Relaxed structures: Fm-3m Pd(111) on Pm-3m NdB6(111)

13 cells of Pd(111) on 3 of NdB6(111), with [13-4] along [1-21]; the film is strained by +1.7% and +1.7% in the plane and −1.4% along its normal. The learned potential PET-MAD placed the film on the substrate, for up to three pairs of terminations. DFT then relaxed up to 6 Å on each side of the interface, with the rest of the substrate held and the rest of the film rigid, and the same atoms of each slab alone.

The interface (B90Nd15Pd78), relaxed in r2SCAN+rVV10:
183
Lattice="0 10.1023 0 -8.7488 -5.0511 0 0 0 38.4" pbc="T T F"
B -5.83 -0.928 7.543
B -6.637 0.463 7.547
B -5.026 0.465 7.541
B -0.804 0.463 7.547
B -8.746 4.123 7.543
B -2.914 4.123 7.543
B -7.942 5.516 7.541
B -3.721 5.514 7.547
B -2.11 5.516 7.541
Nd -2.923 -1.685 7.957
Nd -5.84 3.367 7.957
Nd -0.007 3.367 7.957
B -6.69 -3.861 8.286
B -5.832 -2.379 8.282
B -7.89 1.189 8.287
B -3.774 1.19 8.286
B -2.057 1.189 8.287
B -2.916 2.672 8.282
B -4.973 6.24 8.287
B -0.858 6.241 8.286
B 0 7.724 8.282
B -6.699 -2.865 9.765
B -4.969 -2.866 9.767
B -2.917 0.687 9.768
B -7.885 2.185 9.767
B -3.783 2.186 9.765
B -2.053 2.185 9.767
B -5.833 5.738 9.768
B -0.001 5.738 9.768
B -0.867 7.237 9.765
Nd -5.83 -0.005 10.321
Nd -8.746 5.047 10.321
Nd -2.914 5.046 10.321
B -7.873 -2.188 10.745
B -3.795 -2.188 10.746
B -2.919 -0.668 10.747
B -6.712 2.863 10.746
B -4.957 2.863 10.745
B -0.879 2.863 10.746
B -5.835 4.383 10.747
B -0.003 4.383 10.747
B -2.041 7.914 10.745
B -7.877 -1.18 12.187
B -3.79 -1.179 12.188
B -2.044 -1.179 12.187
B -5.832 2.361 12.188
B 0.001 2.361 12.188
B -6.706 3.872 12.188
B -4.96 3.872 12.187
B -0.874 3.873 12.188
B -2.916 7.412 12.188
Nd -5.833 -3.367 12.707
Nd -2.916 1.684 12.707
Nd 0 6.735 12.707
B -8.743 -4.039 13.152
B -6.714 -0.509 13.16
B -4.962 -0.509 13.152
B -5.835 1.014 13.16
B -7.869 4.545 13.161
B -2.04 4.549 13.159
B -3.796 4.552 13.152
B -2.917 6.069 13.161
B -0.875 9.594 13.159
B -7.863 -4.536 14.583
B -5.83 -1.024 14.583
B -6.71 0.502 14.594
B -4.949 0.497 14.576
B -0.869 0.516 14.578
B -8.745 4.04 14.592
B -2.927 4.038 14.576
B -3.803 5.559 14.585
B -2.042 5.561 14.592
Nd -8.739 -1.672 15.229
Nd -5.839 3.355 15.227
Nd -2.904 8.41 15.235
B -3.779 1.156 15.544
B -2.029 1.197 15.542
B -2.936 2.695 15.543
B -6.711 -3.868 15.578
B -5.821 -2.356 15.577
B -7.868 1.168 15.588
B -8.74 2.705 15.59
B -4.959 6.222 15.579
B -0.885 6.228 15.59
B -6.722 -2.844 17.033
B -2.894 0.664 16.989
B -7.839 2.208 17.011
B -3.808 2.176 16.987
B -2.042 2.211 16.986
B -5.839 5.702 17.034
B 0.001 5.686 17.012
B -4.932 7.246 17.035
B -0.904 7.258 17.014
Nd -8.736 -4.964 17.341
Nd -5.773 -0.054 17.344
Nd -2.993 5.023 17.338
B -2.856 -0.656 18.013
B -6.679 2.804 18.047
B -4.971 2.8 18.012
B -0.918 2.903 18.009
B -7.907 -2.203 18.062
B -3.784 -2.153 18.065
B -5.801 4.356 18.064
B -0.058 4.384 18.051
B -2.001 7.961 18.055
Pd -0.005 6.739 19.207
Pd -7.448 -3.498 19.744
Pd -5.137 -1.911 19.743
Pd -6.039 1.475 19.703
Pd -7.193 3.971 19.746
Pd -1.538 4.488 19.699
Pd -4.916 5.403 19.742
Pd -1.175 9.192 19.702
Pd -7.546 -0.805 19.753
Pd -3.597 0.241 19.761
Pd -1.331 1.822 19.763
Pd -3.83 2.996 19.768
Pd -2.754 6.936 19.753
Pd -7.597 0.615 21.949
Pd -8.379 3.211 21.945
Pd -1.493 6.291 21.943
Pd -6.896 -2.183 22.045
Pd -2.367 -1.084 22.039
Pd -5.011 -0.19 21.988
Pd -0.236 0.803 21.991
Pd -2.903 1.687 21.989
Pd -5.572 2.608 22.034
Pd -0.78 3.548 22.037
Pd -3.477 4.45 21.991
Pd -6.32 5.225 22.036
Pd -4.27 7.076 22.044
Pd -8.505 -2.65 24.237
Pd -3.854 -1.426 24.238
Pd -6.527 -0.635 24.219
Pd -1.8 0.495 24.213
Pd -4.483 1.3 24.206
Pd -7.165 2.083 24.209
Pd -2.442 3.223 24.211
Pd -5.117 4.042 24.235
Pd -7.851 4.74 24.215
Pd -0.423 5.159 24.208
Pd -3.096 5.961 24.218
Pd -1.131 7.878 24.208
Pd -5.826 6.721 24.261
Pd -7.386 -3.792 26.424
Pd -5.367 -1.849 26.424
Pd -8.059 -1.072 26.424
Pd -3.348 0.094 26.424
Pd -6.04 0.871 26.424
Pd -8.732 1.648 26.424
Pd -1.329 2.037 26.424
Pd -4.021 2.814 26.424
Pd -6.713 3.591 26.424
Pd -2.002 4.756 26.424
Pd -4.694 5.533 26.424
Pd -2.675 7.476 26.424
Pd -0.656 9.419 26.424
Pd -6.936 -2.239 28.613
Pd -2.226 -1.073 28.613
Pd -4.918 -0.296 28.613
Pd -7.609 0.481 28.613
Pd -0.207 0.869 28.613
Pd -2.899 1.646 28.613
Pd -5.59 2.423 28.613
Pd -8.283 3.2 28.613
Pd -0.88 3.589 28.613
Pd -3.572 4.366 28.613
Pd -6.263 5.143 28.613
Pd -1.553 6.309 28.613
Pd -4.245 7.086 28.613
Pd -8.505 -2.625 30.83
Pd -3.794 -1.46 30.83
Pd -6.486 -0.682 30.83
Pd -1.775 0.483 30.83
Pd -4.467 1.26 30.83
Pd -7.159 2.038 30.83
Pd -2.448 3.203 30.83
Pd -5.14 3.98 30.83
Pd -7.832 4.757 30.83
Pd -0.429 5.146 30.83
Pd -3.121 5.923 30.83
Pd -5.813 6.7 30.83
Pd -1.102 7.866 30.83

The strained slab of Fm-3m Pd(111) alone (Pd78), relaxed in r2SCAN+rVV10:
78
Lattice="0 10.1023 0 -8.7488 -5.0511 0 0 0 24" pbc="T T F"
Pd -7.406 -3.752 6.502
Pd -5.388 -1.81 6.502
Pd -8.076 -1.031 6.501
Pd -3.365 0.133 6.502
Pd -6.054 0.91 6.502
Pd -8.748 1.688 6.502
Pd -1.344 2.075 6.5
Pd -4.036 2.853 6.502
Pd -6.729 3.63 6.502
Pd -2.018 4.796 6.5
Pd -4.714 5.573 6.503
Pd -2.695 7.515 6.502
Pd -0.675 9.456 6.502
Pd -6.957 -2.197 8.719
Pd -2.245 -1.033 8.719
Pd -4.936 -0.256 8.719
Pd -7.628 0.522 8.719
Pd -0.227 0.909 8.719
Pd -2.917 1.687 8.718
Pd -5.608 2.464 8.718
Pd -8.3 3.241 8.718
Pd -0.899 3.629 8.717
Pd -3.589 4.408 8.717
Pd -6.282 5.184 8.719
Pd -1.572 6.35 8.717
Pd -4.265 7.128 8.719
Pd -5.833 -3.365 10.905
Pd -8.526 -2.588 10.904
Pd -3.814 -1.423 10.906
Pd -6.507 -0.645 10.905
Pd -1.796 0.521 10.905
Pd -4.487 1.298 10.905
Pd -7.178 2.075 10.905
Pd -2.469 3.24 10.904
Pd -5.16 4.017 10.904
Pd -7.852 4.795 10.904
Pd -0.45 5.183 10.904
Pd -3.142 5.961 10.905
Pd -1.122 7.903 10.905
Pd -7.402 -3.754 13.093
Pd -5.383 -1.812 13.093
Pd -8.075 -1.035 13.093
Pd -3.364 0.131 13.093
Pd -6.056 0.908 13.093
Pd -1.345 2.074 13.093
Pd -4.037 2.851 13.093
Pd -6.729 3.628 13.093
Pd -2.018 4.794 13.093
Pd -4.71 5.571 13.093
Pd 0.001 6.736 13.093
Pd -2.691 7.514 13.093
Pd -0.672 9.456 13.093
Pd -6.953 -2.202 15.283
Pd -2.242 -1.036 15.283
Pd -4.934 -0.259 15.283
Pd -7.626 0.518 15.283
Pd -0.223 0.907 15.283
Pd -2.915 1.684 15.283
Pd -5.607 2.461 15.283
Pd -8.299 3.238 15.283
Pd -0.896 3.627 15.283
Pd -3.588 4.404 15.283
Pd -6.28 5.181 15.283
Pd -1.569 6.346 15.283
Pd -4.261 7.123 15.283
Pd -5.83 -3.365 17.5
Pd -8.521 -2.588 17.5
Pd -3.811 -1.422 17.5
Pd -6.503 -0.645 17.5
Pd -1.792 0.521 17.5
Pd -4.483 1.298 17.5
Pd -7.176 2.075 17.5
Pd -2.465 3.241 17.5
Pd -5.157 4.018 17.5
Pd -7.848 4.795 17.5
Pd -0.446 5.183 17.5
Pd -3.138 5.96 17.5
Pd -1.119 7.903 17.5
